Relaxed surfaces of SiCo5 (P4/mmm)

Miller indices refer to the conventional cell with roughly a = 3.5 Å, c = 10.5 Å. A slab's termination, or an adsorbate's site, needn't be the most stable one. Unless it was free, the lattice is the bulk crystal's, which may come from another functional.

A (113) slab (60 Co and 12 Si atoms, net moment 99 μB), relaxed in r2SCAN:
72
Lattice="5.0025 0 0 2.5013 12.7251 0 0 0 24.2322" pbc="T T F"
Si 5.003 1.423 6.93
Co 2.501 10.024 6.928
Si 5.003 9.952 6.877
Co 2.501 1.51 7
Co 1.223 3.568 7.094
Co 3.78 3.568 7.094
Co 2.501 5.698 7.138
Co 5.003 5.722 7.129
Co 3.783 12.101 7.073
Co 6.222 12.101 7.073
Co 3.746 7.876 7.181
Co 6.259 7.876 7.181
Co 1.245 2.023 9.047
Co 3.758 2.023 9.047
Co 3.751 10.458 8.952
Co 6.254 10.458 8.952
Co 2.501 4.163 9.062
Co 5.003 4.179 9.106
Co 1.247 6.262 9.077
Co 3.756 6.262 9.077
Si 2.501 8.404 9.138
Co 2.501 12.615 9.07
Si 5.003 12.632 9.076
Co 5.003 8.399 9.186
Si 2.501 11.14 11.031
Co 5.003 11.175 10.982
Co 1.249 0.573 11.113
Co 3.754 0.573 11.113
Co 2.501 2.692 11.08
Co 5.003 2.687 11.097
Co 1.25 4.834 11.149
Co 3.753 4.834 11.149
Co 2.501 6.979 11.076
Si 5.003 6.971 11.143
Co 3.741 9.104 11.14
Co 6.264 9.104 11.14
Co 2.501 1.188 13.135
Co 1.252 3.302 13.119
Co 3.75 3.302 13.119
Co 3.741 7.497 13.092
Co 6.264 7.497 13.092
Si 5.003 9.629 13.089
Co 3.753 11.766 13.083
Co 6.252 11.766 13.083
Co 5.003 1.184 13.152
Co 5.003 5.425 13.25
Si 2.501 5.461 13.201
Co 2.501 9.621 13.156
Co 5.003 8.201 15.046
Si 2.501 8.197 15.094
Co 5.003 12.421 15.126
Co 1.256 1.852 15.185
Co 3.746 1.852 15.185
Co 2.501 3.986 15.162
Si 5.003 3.969 15.156
Co 3.756 10.338 15.155
Co 6.25 10.338 15.155
Co 2.501 12.437 15.17
Co 1.251 6.142 15.28
Co 3.751 6.142 15.28
Co 1.278 0.308 17.138
Co 3.724 0.308 17.138
Co 3.746 8.724 17.051
Co 6.259 8.724 17.051
Co 2.501 10.903 17.094
Co 5.003 10.878 17.103
Co 5.003 2.366 17.233
Co 1.22 4.499 17.159
Co 3.783 4.499 17.159
Si 2.501 2.452 17.303
Co 2.501 6.577 17.305
Si 5.003 6.649 17.355

A (001) slab (10 Co and 2 Si atoms, net moment 15.1 μB), relaxed in r2SCAN with the first 4 atoms held:
12
Lattice="3.5373 0 0 0 3.5373 0 0 0 22.5709" pbc="T T F"
Si 0 0 10.317
Co 1.769 1.769 10.388
Co 1.769 0 12.115
Co 0 1.769 12.115
Co 1.769 1.769 6.957
Si 0 0 7.182
Co 1.769 0 8.691
Co 0 1.769 8.691
Co 0 0 13.837
Co 1.769 1.769 13.862
Co 1.769 0 15.542
Co 0 1.769 15.542

A (112) slab (50 Co and 10 Si atoms, net moment 81.2 μB), relaxed in r2SCAN with the first 24 atoms held:
60
Lattice="5.0025 0 0 0 11.43 0 0 0 24.8946" pbc="T T F"
Co 1.251 8.693 10.383
Co 3.752 8.693 10.383
Co 0 6.627 10.769
Si 2.501 6.691 10.8
Co 1.251 4.528 11.138
Co 3.752 4.528 11.138
Co 0 2.431 11.508
Co 2.501 2.431 11.508
Co 1.251 0.334 11.878
Co 3.752 0.334 11.878
Si 2.501 9.601 12.216
Co 0 9.665 12.247
Co 1.251 7.599 12.632
Co 3.752 7.599 12.632
Co 2.501 5.532 13.018
Si 0 5.596 13.049
Co 1.251 3.433 13.387
Co 3.752 3.433 13.387
Co 0 1.336 13.757
Co 2.501 1.336 13.757
Co 1.251 10.669 14.127
Co 3.752 10.669 14.127
Si 0 8.506 14.465
Co 2.501 8.57 14.496
Co 0 4.479 7.175
Co 2.501 4.491 7.186
Co 1.263 2.443 7.445
Co 3.739 2.443 7.445
Si 2.501 0.362 7.646
Co 0 0.419 7.758
Co 1.244 9.81 8.152
Co 3.759 9.81 8.152
Co 2.501 7.791 8.437
Si 0 7.775 8.49
Co 1.254 5.711 8.855
Co 3.749 5.711 8.855
Co 0 3.542 9.25
Co 2.501 3.569 9.284
Co 1.252 1.427 9.63
Co 3.75 1.427 9.63
Si 0 10.729 10.035
Co 2.501 10.778 9.982
Co 1.264 6.53 14.948
Co 3.739 6.53 14.948
Co 0 4.433 15.308
Si 2.501 4.411 15.274
Co 1.236 2.305 15.619
Co 3.766 2.305 15.619
Co 0 0.125 16.008
Co 2.501 0.155 16.07
Co 1.24 9.483 16.335
Co 3.762 9.483 16.335
Co 0 7.445 16.853
Si 2.501 7.503 16.92
Co 1.272 5.438 17.143
Co 3.731 5.438 17.143
Co 2.501 3.382 17.479
Si 0 3.474 17.6
Co 1.232 1.393 17.705
Co 3.771 1.393 17.705

A (111) slab (50 Co and 10 Si atoms, net moment 79.8 μB), relaxed in r2SCAN with the first 20 atoms held:
60
Lattice="5.0025 0 0 2.5013 10.5772 0 0 0 25.364" pbc="T T F"
Co 2.501 3.218 11.063
Co 5.003 3.218 11.063
Co 3.752 8.507 11.063
Co 6.253 8.507 11.063
Co 1.251 1.248 11.871
Co 3.752 1.248 11.871
Si 2.501 6.639 11.895
Co 5.003 6.57 11.879
Co 1.251 4.597 12.686
Co 3.752 4.597 12.686
Si 2.501 9.784 12.661
Co 5.003 9.852 12.678
Co 2.501 2.627 13.493
Co 5.003 2.627 13.493
Co 3.752 7.915 13.493
Co 6.253 7.915 13.493
Co 1.251 0.657 14.301
Co 3.752 0.657 14.301
Co 2.501 5.978 14.309
Si 5.003 6.047 14.326
Co 5.003 7.658 7.076
Co 1.225 2.297 7.224
Co 3.778 2.297 7.224
Si 2.501 7.641 7.18
Si 5.003 0.336 7.838
Co 2.501 0.405 7.757
Co 3.758 5.764 7.922
Co 6.247 5.764 7.922
Co 2.501 3.805 8.576
Co 5.003 3.844 8.649
Co 3.733 9.07 8.555
Co 6.272 9.07 8.555
Co 1.257 1.829 9.474
Co 3.745 1.829 9.474
Co 2.501 7.124 9.519
Si 5.003 7.226 9.468
Co 2.501 10.421 10.238
Si 5.003 10.36 10.167
Co 1.253 5.157 10.256
Co 3.75 5.157 10.256
Co 1.238 4.028 15.122
Co 3.764 4.028 15.122
Co 2.501 9.248 15.112
Si 5.003 9.234 15.133
Co 2.501 2.029 15.918
Co 5.003 2.052 15.928
Co 3.747 7.313 15.938
Co 6.258 7.313 15.938
Co 1.257 0.057 16.746
Co 3.746 0.057 16.746
Si 2.501 5.347 16.781
Co 5.003 5.366 16.911
Co 1.255 3.427 17.514
Co 3.747 3.427 17.514
Co 5.003 8.715 17.615
Si 2.501 8.787 17.555
Co 2.501 1.505 18.189
Co 5.003 1.509 18.18
Co 3.718 6.833 18.248
Co 6.287 6.833 18.248
